Relaxed structures: Pnma TiSi(110) on Fm-3m Au(110)

1 cell of TiSi(110) on 3 of Au(110), with [001] along [1-1-2]; the film is strained by +0.9% and −4.3% in the plane and +0.8% along its normal. The learned potential PET-MAD placed the film on the substrate, for up to three pairs of terminations. DFT then relaxed up to 6 Å on each side of the interface, with the rest of the substrate held and the rest of the film rigid, and the same atoms of each slab alone.

The interface (24 Au, 16 Si and 16 Ti atoms), relaxed in r2SCAN+rVV10:
56
Lattice="2.9074 4.1116 0 -5.8147 4.1116 0 0 0 38.4" pbc="T T F"
Au -1.448 2.052 7.506
Au -4.355 6.164 7.506
Au -1.448 6.164 7.506
Au -5.81 4.108 8.765
Au -2.903 4.108 8.765
Au 0.004 4.108 8.765
Au -1.45 2.054 10.348
Au -4.357 6.166 10.348
Au -1.45 6.166 10.348
Au -5.813 4.112 11.763
Au -2.906 4.112 11.763
Au 0.001 4.112 11.763
Au -1.457 2.075 13.215
Au -4.352 6.154 13.187
Au -1.431 6.181 13.242
Au 0.008 4.133 14.625
Au -2.889 8.185 14.622
Au -2.864 4.158 14.754
Au -4.36 6.115 16.049
Au -1.477 2.091 16.096
Au -1.379 6.243 16.267
Au 0.05 4.006 17.432
Au 2.831 4.031 17.457
Au -3.07 4.471 17.955
Ti -1.668 2.184 18.924
Si -1.01 4.938 19.341
Si 0.448 0.932 19.528
Ti 1.151 3.349 20.027
Ti -3.177 4.781 20.699
Si -2.278 7.152 20.818
Si -1.232 3.334 21.162
Ti -0.297 5.84 21.617
Ti -0.283 1.197 22.085
Si 0.678 3.691 22.519
Si -4.146 3.941 22.831
Ti -3.237 6.342 23.211
Ti -1.767 3.735 23.673
Si -0.892 6.114 24.111
Si 0.154 2.299 24.396
Ti 1.105 4.793 24.817
Ti -4.652 4.275 25.3
Si -3.718 6.791 25.718
Si -2.659 2.954 25.98
Ti -1.801 5.335 26.371
Ti -0.34 2.733 26.911
Si 0.551 5.142 27.298
Si -4.265 5.395 27.544
Ti 2.504 3.806 28.009
Ti -3.277 3.271 28.441
Si -2.33 5.742 28.821
Si -1.352 1.981 29.391
Ti -0.4 4.336 29.489
Ti 1.097 1.731 29.974
Si 1.924 4.132 30.626
Si -2.674 4.483 30.824
Ti -1.79 6.951 30.889

The strained slab of Pnma TiSi(110) alone (16 Si and 16 Ti atoms), relaxed in r2SCAN+rVV10:
32
Lattice="2.9074 4.1116 0 -5.8147 4.1116 0 0 0 25.6" pbc="T T F"
Ti -1.804 2.197 6.935
Si -0.931 4.655 7.008
Si 0.303 0.92 7.218
Ti 1.117 3.301 7.847
Ti -3.183 4.81 8.334
Si -2.242 7.167 8.437
Si -1.255 3.398 9.013
Ti -0.3 5.863 9.367
Ti -0.287 1.227 9.844
Si 0.676 3.725 10.3
Si -4.14 3.98 10.536
Ti -3.237 6.381 10.933
Ti -1.776 3.786 11.457
Si -0.901 6.165 11.848
Si 0.151 2.335 12.151
Ti 1.097 4.836 12.563
Ti -4.659 4.318 13.047
Si -3.725 6.834 13.465
Si -2.667 2.997 13.727
Ti -1.809 5.378 14.118
Ti -0.347 2.776 14.658
Si 0.544 5.185 15.045
Si -4.273 5.438 15.291
Ti 2.497 3.849 15.756
Ti -3.285 3.314 16.188
Si -2.337 5.785 16.568
Si -1.359 2.024 17.138
Ti -0.407 4.379 17.236
Ti 1.089 1.774 17.721
Si 1.916 4.175 18.373
Si -2.681 4.526 18.571
Ti -1.797 6.994 18.636

The interface (24 Au, 16 Si and 16 Ti atoms), relaxed in r2SCAN+rVV10:
56
Lattice="2.9074 4.1116 0 -5.8147 4.1116 0 0 0 38.4" pbc="T T F"
Au -1.448 2.052 7.39
Au -4.355 6.164 7.39
Au -1.448 6.164 7.39
Au -5.81 4.108 8.649
Au -2.903 4.108 8.649
Au 0.004 4.108 8.649
Au -1.45 2.054 10.233
Au -4.357 6.166 10.233
Au -1.45 6.166 10.233
Au -5.813 4.112 11.647
Au -2.906 4.112 11.647
Au 0.001 4.112 11.647
Au -1.442 2.043 13.065
Au 1.46 2.078 13.136
Au -1.451 6.165 13.157
Au -2.912 4.129 14.51
Au -5.76 4.107 14.589
Au -0.01 4.105 14.577
Au -1.46 1.971 15.863
Au 1.502 2.155 16.064
Au -1.383 6.151 16.142
Au -2.816 4.142 17.3
Au -0.203 3.507 17.785
Au -0.828 0.842 18.244
Si -2.037 7.439 18.239
Ti -4.109 5.971 18.982
Ti -1.202 5.426 19.494
Si -3.141 3.752 19.776
Si 0.774 4.087 20.121
Ti -1.222 2.399 20.606
Ti -2.635 7.999 20.927
Si 1.119 2.161 21.424
Si -0.734 6.57 21.733
Ti -2.705 4.945 22.1
Ti 0.263 4.431 22.613
Si -1.709 2.834 23.05
Si -3.534 7.215 23.279
Ti 0.217 1.385 23.71
Ti -1.207 6.977 24.211
Si -3.264 5.254 24.627
Si 0.688 5.537 24.907
Ti -1.285 3.943 25.323
Ti 1.684 3.416 25.787
Si -0.281 1.819 26.198
Si -2.132 6.225 26.479
Ti -4.191 4.497 26.927
Ti 0.195 5.995 27.406
Si -1.834 4.298 27.782
Si 2.119 4.552 28.059
Ti 0.138 2.951 28.454
Ti -2.761 6.531 28.92
Si -4.744 4.902 29.535
Ti -2.771 3.43 29.927
Si -0.871 5.204 29.876
Ti 1.539 5.008 30.434
Si -0.304 3.219 31.019

The strained slab of Pnma TiSi(110) alone (16 Si and 16 Ti atoms), relaxed in r2SCAN+rVV10:
32
Lattice="2.9074 4.1116 0 -5.8147 4.1116 0 0 0 25.6" pbc="T T F"
Si -2.244 7.699 6.527
Ti -4.107 5.94 7.104
Ti -1.244 5.457 7.613
Si -3.097 3.733 7.664
Si 0.809 4.109 8.016
Ti -1.217 2.407 8.625
Ti -5.556 3.949 9.078
Si 1.106 2.235 9.483
Si -0.723 6.634 9.761
Ti -2.709 4.998 10.133
Ti 0.247 4.477 10.627
Si -1.718 2.872 11.082
Si -3.564 7.25 11.345
Ti 0.197 1.414 11.749
Ti -1.225 7.018 12.247
Si -3.281 5.295 12.663
Si 0.671 5.578 12.943
Ti -1.302 3.983 13.36
Ti 1.667 3.457 13.823
Si -0.298 1.86 14.234
Si -2.149 6.266 14.515
Ti -4.208 4.538 14.963
Ti 0.178 6.035 15.443
Si -1.852 4.339 15.818
Si 2.102 4.593 16.095
Ti 0.121 2.992 16.491
Ti -2.779 6.572 16.956
Si -4.761 4.943 17.571
Si -0.889 5.244 17.912
Ti -2.788 3.471 17.963
Ti 1.522 5.048 18.47
Si -0.321 3.26 19.055
